Relaxed surfaces of Bi2GeO5 (Cmc21)

Miller indices refer to the conventional cell with roughly a = 15.6 Å, b = 5.5 Å, c = 5.4 Å. A slab's termination, or an adsorbate's site, needn't be the most stable one. Unless it was free, the lattice is the bulk crystal's, which may come from another functional.

A (310) slab (12 Bi, 6 Ge and 30 O atoms), relaxed in r2SCAN+rVV10 with the first 18 atoms held:
48
Lattice="5.3469 0 0 0 11.3492 0 0 0 26.6976" pbc="T T F"
O 0.47 1.725 11.009
O 3.143 9.624 11.91
O 1.486 6.611 12.38
Bi 0.042 4.896 12.49
O 4.159 6.692 12.458
Bi 0.042 8.649 12.522
Ge 0.183 1.241 12.643
O 3.82 1.625 13.008
O 0.47 10.981 13.204
O 3.143 4.331 13.494
O 1.146 2.339 13.689
Ge 2.857 2.722 14.055
Bi 2.716 6.664 14.175
O 1.486 8.621 14.24
Bi 2.716 10.416 14.208
O 4.159 8.702 14.317
O 0.47 5.688 14.788
O 3.143 2.238 15.689
O 0.224 10.032 7.555
O 1.518 2.765 8.633
O 4.256 2.685 8.659
Bi 0.171 4.46 8.665
Ge 0.238 8.92 8.826
Bi 0.128 0.866 8.889
O 0.798 7.304 9.159
O 3.872 8.846 9.473
O 3.411 0.355 9.771
O 1.147 9.943 10.1
Bi 2.833 2.795 10.294
Ge 2.912 10.112 10.264
O 1.48 4.755 10.392
O 4.156 4.775 10.38
Bi 2.663 6.579 10.475
Bi 5.337 8.733 16.223
O 1.483 10.538 16.318
O 4.153 10.557 16.305
Bi 0.16 1.168 16.403
Ge 0.239 5.201 16.434
O 3.82 5.369 16.598
O 0.738 3.608 16.926
O 1.198 6.467 17.225
O 3.472 8.009 17.538
Bi 2.801 3.098 17.809
Ge 2.911 6.392 17.871
O 1.582 1.278 18.038
Bi 2.845 10.852 18.032
O 4.191 1.198 18.064
O 2.897 5.281 19.143

A (311) slab (16 Bi, 8 Ge and 40 O atoms), relaxed in r2SCAN+rVV10 with the first 25 atoms held:
64
Lattice="7.6535 0 0 1.7765 9.709 0 0 0 26.5031" pbc="T T F"
O 6.564 4.785 11.049
O 6.563 7.544 11.309
O 4.449 9.428 11.303
Bi 2.712 2.732 11.645
Bi 8.406 5.933 11.619
Ge 6.208 9.209 11.602
Bi 6.75 2.61 11.812
Bi 4.791 5.81 11.785
Ge 2.875 8.924 11.991
O 4.616 3.701 12.529
O 0.343 0.637 12.615
O 0.87 3.621 12.568
O 4.787 0.281 13.101
O 3.287 7.89 13.402
O 6.037 5.639 13.908
O 6.575 2.537 14.047
O 2.829 2.524 14.135
O 2.828 5.283 14.395
O 8.367 7.167 14.389
Bi 6.63 0.471 14.731
Bi 4.671 3.671 14.704
Ge 2.472 6.948 14.688
Bi 3.015 0.349 14.898
Bi 1.056 3.549 14.871
Ge 6.793 6.662 15.077
O 6.343 7.108 7.704
O 4.161 0.315 7.789
O 1.104 3.376 7.835
O 2.85 7.273 7.863
O 0.823 0.319 8.297
O 6.317 2.205 8.497
Ge 0.447 1.989 8.647
Bi 6.509 5.19 8.58
Bi 4.778 8.208 8.585
Bi 2.675 4.777 8.664
Bi 8.91 8.323 8.65
Ge 4.765 1.459 8.904
O 3.799 2.816 9.448
O 8.401 5.981 9.402
O 4.711 5.927 9.557
O 0.813 2.305 10.331
O 5.231 0.5 10.385
O 2.07 7.962 10.793
O 2.592 4.775 10.858
O 4.785 1.345 15.684
O 0.931 1.384 15.659
O 6.018 8.015 15.876
O 7.432 5.58 16.349
O 2.723 7.128 16.415
O 2.464 3.844 16.843
O 4.765 5.402 17.006
O 2.89 0.388 17.177
O 6.735 0.411 17.243
Ge 3.017 5.392 17.342
Ge 6.401 4.991 17.71
O 6.606 3.29 17.795
Bi 0.969 1.357 17.864
Bi 4.897 1.37 17.891
Bi 5.085 7.952 18.122
Bi 8.811 7.9 18.273
O 2.501 6.118 18.807
O 6.555 6.279 18.858
O 2.752 9.101 18.869
O 6.659 9.123 18.862

A (111) slab (12 Bi, 6 Ge and 30 O atoms), relaxed in r2SCAN+rVV10 with the first 18 atoms held:
48
Lattice="7.6535 0 0 -1.959 8.0619 0 0 0 25.284" pbc="T T F"
O 0.87 3.976 10.621
O 0.714 7.949 10.946
O 6.037 6.354 11.087
Ge 2.472 7.861 11.306
O 2.828 6.211 11.673
O 0.343 1.238 11.807
Ge -0.86 7.747 11.775
O 4.787 1.095 12.393
O 6.575 3.541 12.403
O 2.829 3.563 12.489
Bi 4.671 4.841 12.576
Bi 1.056 4.792 12.777
O -0.448 7.332 13.474
Bi 6.63 1.894 13.825
Bi 3.015 1.845 14.026
O 0.881 3.127 14.271
O 4.788 3.068 14.338
O 4.632 7.041 14.663
O 6.333 0.637 7.259
O 1.926 7.235 7.549
Ge 0.266 0.661 7.914
Ge 4.747 0.528 8.119
O -1.027 7.202 8.135
O 4.145 2.129 8.217
O 0.864 2.106 8.534
O -0.981 4.53 8.693
O 2.71 4.581 8.656
Bi 0.952 5.787 8.991
Bi 4.934 5.681 9.059
O 5.328 0.092 9.799
Bi 2.788 2.83 9.829
Bi 6.742 2.868 10.227
O 4.69 4.084 10.54
O 2.264 5.43 14.808
Ge -1.284 6.931 15.007
O -0.831 5.323 15.454
Ge 3.132 6.728 15.647
O 4.249 0.224 15.657
O 0.996 0.177 16.129
O 2.885 2.641 16.158
Bi 1.019 4.057 16.225
O 6.839 2.618 16.278
Bi 4.862 3.796 16.536
O 3.604 6.07 17.16
Bi 3.106 0.982 17.577
Bi 7.167 1.022 17.611
O 4.783 2.199 18.023
O 1.195 2.034 18.211

A (401) slab (16 Bi, 8 Ge and 40 O atoms), relaxed in r2SCAN+rVV10 with the first 25 atoms held:
64
Lattice="5.476 0 0 2.738 13.255 0 0 0 28.0283" pbc="T T F"
Ge 7.191 8.48 11.508
O 4.539 5.196 12.033
Bi 6.697 12.306 11.969
O 3.231 7.703 12.077
O 2.682 0.789 12.261
O 5.42 0.814 12.294
Bi 4.255 2.724 12.459
O 6.413 9.145 12.9
Ge 3.761 6.323 13.087
Bi 4.255 10.149 13.548
O 0.937 3.039 13.613
O 2.245 5.546 13.656
O 5.532 11.887 13.84
O 2.794 11.912 13.874
Bi 1.221 0.567 14.039
O 4.539 6.988 14.48
Ge 1.715 4.166 14.667
Bi 6.697 7.992 15.128
O 4.539 0.882 15.192
O 3.231 3.389 15.236
O 5.42 9.73 15.42
O 2.682 9.755 15.453
Bi 6.993 11.665 15.619
O 6.413 4.831 16.059
Ge 3.761 2.009 16.246
Bi 1.461 6.018 7.408
O 6.282 11.7 7.392
O 5.466 7.577 7.616
O 2.653 7.705 7.803
O 4.853 1.23 7.932
Bi 6.574 9.536 8.031
Ge 7.084 12.881 8.355
Bi 4.138 3.212 8.838
O 3.131 11.998 8.859
O 5.522 5.22 8.97
O 2.71 5.26 9.023
Bi 4.158 7.149 9.313
O 4.784 9.594 9.269
O 6.174 13.18 9.842
Ge 3.715 10.782 9.96
O 2.225 9.738 10.27
Bi 1.521 0.969 10.441
O 2.729 2.821 10.415
O 6.423 7.283 10.522
O 5.424 3.012 10.558
Bi 1.228 4.95 10.816
O 4.277 11.565 11.374
O 4.139 12.076 16.351
O 2.041 1.553 16.678
Bi 4.05 5.892 16.924
O 5.653 7.542 17.034
O 2.895 7.779 17.326
Bi 3.922 9.793 17.259
O 4.512 2.93 17.493
Ge 4.574 13.239 17.585
O 7.566 10.759 17.935
O 6.295 13.157 17.931
Bi 1.007 3.746 18.076
O 2.478 5.429 18.443
O 5.326 5.453 18.637
Bi 6.819 7.161 18.782
O 3.393 13.249 18.843
Ge 7.384 12.174 19.062
O 6.807 11.847 20.562
